Relaxed crystal structures

K2GeO3 (Cmc21), relaxed in r2SCAN:
{"group": "Cmc2_1", "cell": {"a": 11.909, "b": 6.828, "c": 5.333}, "sites": [["K", "8b", 0.1621, 0.3367, 0.01], ["Ge", "4a", 0, 0.1499, 0.5445], ["O", "8b", 0.124, 0.2759, 0.5001], ["O", "4a", 0, 0.0781, 0.8748]]}

K3TaS4 (I-43m), relaxed in r2SCAN:
{"group": "I-43m", "cell": {"a": 7.757}, "sites": [["K", "6b", 0, 0.5, 0.5], ["Ta", "2a", 0, 0, 0], ["S", "8c", 0.1701, 0.1701, 0.1701]]}

K3SbS4 (R3c), relaxed in r2SCAN:
{"group": "R3c", "cell": {"a": 11.262, "c": 12.815}, "sites": [["K", "18b", 0.7955, 0.6768, 0.168], ["Sb", "6a", 0, 0, -0.0111], ["S", "6a", 0, 0, 0.1713], ["S", "18b", 0.9104, 0.7729, 0.9297]]}

K2NbO3(OH) (Cm), relaxed in r2SCAN:
{"group": "Cm", "cell": {"a": 5.707, "b": 5.634, "c": 6.966, "beta": 105.04}, "sites": [["K", "2a", 0, 0, 0], ["K", "2a", 0.185, 0, 0.5877], ["Nb", "2a", 0.5819, 0, 0.2777], ["O", "2a", 0.5084, 0, 0.0056], ["O", "2a", 0.7245, 0, 0.6137], ["O", "4b", 0.3577, 0.2498, 0.3042], ["H", "2a", 0.6252, 0, 0.7061]]}

K2TaO3(OH) (Cm), relaxed in r2SCAN:
{"group": "Cm", "cell": {"a": 5.678, "b": 5.613, "c": 6.928, "beta": 104.83}, "sites": [["K", "2a", 0, 0, 0], ["K", "2a", 0.1813, 0, 0.5924], ["Ta", "2a", 0.5878, 0, 0.281], ["O", "2a", 0.5021, 0, 0.0056], ["O", "2a", 0.7138, 0, 0.6144], ["O", "4b", 0.3474, 0.2498, 0.3068], ["H", "2a", 0.6185, 0, 0.7111]]}

K2NbO3(OH) (P1), relaxed in r2SCAN:
{"group": "P1", "cell": {"a": 3.991, "b": 8.061, "c": 6.917, "alpha": 100.79, "beta": 100.67, "gamma": 89.35}, "sites": [["K", "1a", 0.583, 0.3015, 0.294], ["K", "1a", 0.5762, 0.8107, 0.2993], ["K", "1a", 0.3942, 0.2197, 0.7078], ["K", "1a", 0.4024, 0.7102, 0.7082], ["Nb", "1a", 0.9817, 1.0124, 0.9782], ["Nb", "1a", 0.9942, 0.5199, 0.0267], ["O", "1a", 0.4941, 0.0045, 0.0074], ["O", "1a", 0.488, 0.5043, -0.0021], ["O", "1a", -0.0098, 0.2543, 0.0008], ["O", "1a", -0.0091, 0.7544, 0.003], ["O", "1a", 0.8955, 0.9573, 0.7044], ["O", "1a", 0.115, 0.0647, 0.317], ["O", "1a", 0.0846, 0.556, 0.3007], ["O", "1a", 0.8646, 0.4502, 0.6875], ["H", "1a", 0.0118, 0.0281, 0.4176], ["H", "1a", 0.9686, 0.4883, 0.5881]]}

K2NbO3(OH) (Pc), relaxed in r2SCAN:
{"group": "Pc", "cell": {"a": 8.038, "b": 4.004, "c": 13.593, "beta": 100.79}, "sites": [["K", "2a", 0.3015, 0.6584, 0.147], ["K", "2a", 0.8114, 0.6492, 0.1491], ["K", "2a", 0.2204, 0.6587, 0.8539], ["K", "2a", 0.7103, 0.65, 0.854], ["Nb", "2a", 0.0116, 0.1495, 0.9887], ["Nb", "2a", 0.5192, 0.1493, 0.0134], ["O", "2a", 0.0062, 0.6641, 0.0031], ["O", "2a", 0.5063, 0.6641, 0.9992], ["O", "2a", 0.2561, 0.1644, 0.0004], ["O", "2a", 0.7562, 0.1613, 0.0013], ["O", "2a", 0.9585, 0.1599, 0.8519], ["O", "2a", 0.0655, 0.1847, 0.1582], ["O", "2a", 0.557, 0.1606, 0.1504], ["O", "2a", 0.4513, 0.185, 0.8439], ["H", "2a", 0.0276, 0.0523, 0.2088], ["H", "2a", 0.4904, 0.0517, 0.7938]]}

K2NbO3(OH) (P2/c), relaxed in r2SCAN:
{"group": "P2/c", "cell": {"a": 7.999, "b": 4.022, "c": 13.589, "beta": 100.71}, "sites": [["K", "4g", 0.0401, 0.6587, 0.3966], ["K", "4g", 0.5506, 0.6491, 0.3975], ["Nb", "4g", 0.2539, 0.1455, 0.2627], ["O", "4g", 0.2503, 0.6682, 0.2487], ["O", "2e", 0, 0.1689, 0.25], ["O", "2f", 0.5, 0.1658, 0.25], ["O", "4g", 0.2993, 0.1623, 0.3996], ["O", "4g", 0.807, 0.1865, 0.4069], ["H", "4g", 0.7666, 0.0565, 0.4571]]}

K2NbO3(OH) (Pc), relaxed in PBE0:
{"group": "Pc", "cell": {"a": 8.306, "b": 3.918, "c": 14.467, "beta": 107.19}, "sites": [["K", "2a", 0.3015, 0.6819, 0.147], ["K", "2a", 0.7816, 0.6965, 0.1512], ["K", "2a", 0.1324, 0.684, 0.8595], ["K", "2a", 0.6483, 0.6978, 0.8484], ["Nb", "2a", -0.0498, 0.2028, 0.9959], ["Nb", "2a", 0.4596, 0.2012, 0.0079], ["O", "2a", -0.0144, 0.7036, 0.0154], ["O", "2a", 0.4738, 0.7038, 0.9886], ["O", "2a", 0.2331, 0.1998, 0.0011], ["O", "2a", 0.7317, 0.2018, 0.0025], ["O", "2a", 0.9037, 0.2039, 0.8649], ["O", "2a", 0.0577, 0.2237, 0.1586], ["O", "2a", 0.5459, 0.2053, 0.1391], ["O", "2a", 0.3976, 0.2253, 0.8454], ["H", "2a", 0.0646, -0.0042, 0.183], ["H", "2a", 0.37, -0.0002, 0.8204]]}

K2NbO3(OH) (Pc), relaxed in r2SCAN:
{"group": "Pc", "cell": {"a": 8.234, "b": 3.936, "c": 14.354, "beta": 107.25}, "sites": [["K", "2a", 0.3015, 0.6746, 0.147], ["K", "2a", 0.785, 0.6877, 0.1529], ["K", "2a", 0.1351, 0.6753, 0.8601], ["K", "2a", 0.6475, 0.6903, 0.8486], ["Nb", "2a", -0.0472, 0.1918, 0.9957], ["Nb", "2a", 0.4625, 0.1901, 0.0091], ["O", "2a", -0.0154, 0.6928, 0.0153], ["O", "2a", 0.4735, 0.6928, 0.9897], ["O", "2a", 0.2302, 0.1889, 0.0017], ["O", "2a", 0.7293, 0.1907, 0.003], ["O", "2a", 0.9024, 0.1937, 0.8626], ["O", "2a", 0.0597, 0.2156, 0.1607], ["O", "2a", 0.547, 0.1947, 0.1424], ["O", "2a", 0.3948, 0.2172, 0.8443], ["H", "2a", 0.068, -0.0078, 0.1886], ["H", "2a", 0.3663, -0.0036, 0.8157]]}

K2NbO3(OH) (P21), relaxed in r2SCAN:
{"group": "P2_1", "cell": {"a": 4.027, "b": 3.981, "c": 13.401, "beta": 98.7}, "sites": [["K", "2a", 0.552, 0.51, 0.1007], ["K", "2a", 0.6976, 0.5052, 0.403], ["Nb", "2a", 0.1148, 0.0052, 0.2529], ["O", "2a", 0.1291, 0.5045, 0.2368], ["O", "2a", 0.6312, 0.0056, 0.2413], ["O", "2a", 0.2009, 0.0055, 0.3903], ["O", "2a", 0.0472, 0.979, 0.0788], ["H", "2a", 0.0174, 0.1675, 0.0321]]}

K2NbO3(OH) (Cc), relaxed in r2SCAN:
{"group": "Cc", "cell": {"a": 4.029, "b": 26.493, "c": 3.981, "beta": 90.01}, "sites": [["K", "4a", 0.499, 0.0504, 0.51], ["K", "4a", 0.4913, 0.2015, 0.5048], ["Nb", "4a", 0.9839, 0.1265, 0.0045], ["O", "4a", 0.0077, 0.1184, 0.5051], ["O", "4a", 0.5073, 0.1207, 0.0063], ["O", "4a", 0.0018, 0.1952, 0.0058], ["O", "4a", 0.0037, 0.0394, 0.9792], ["H", "4a", 0.0016, 0.0161, 0.1678]]}
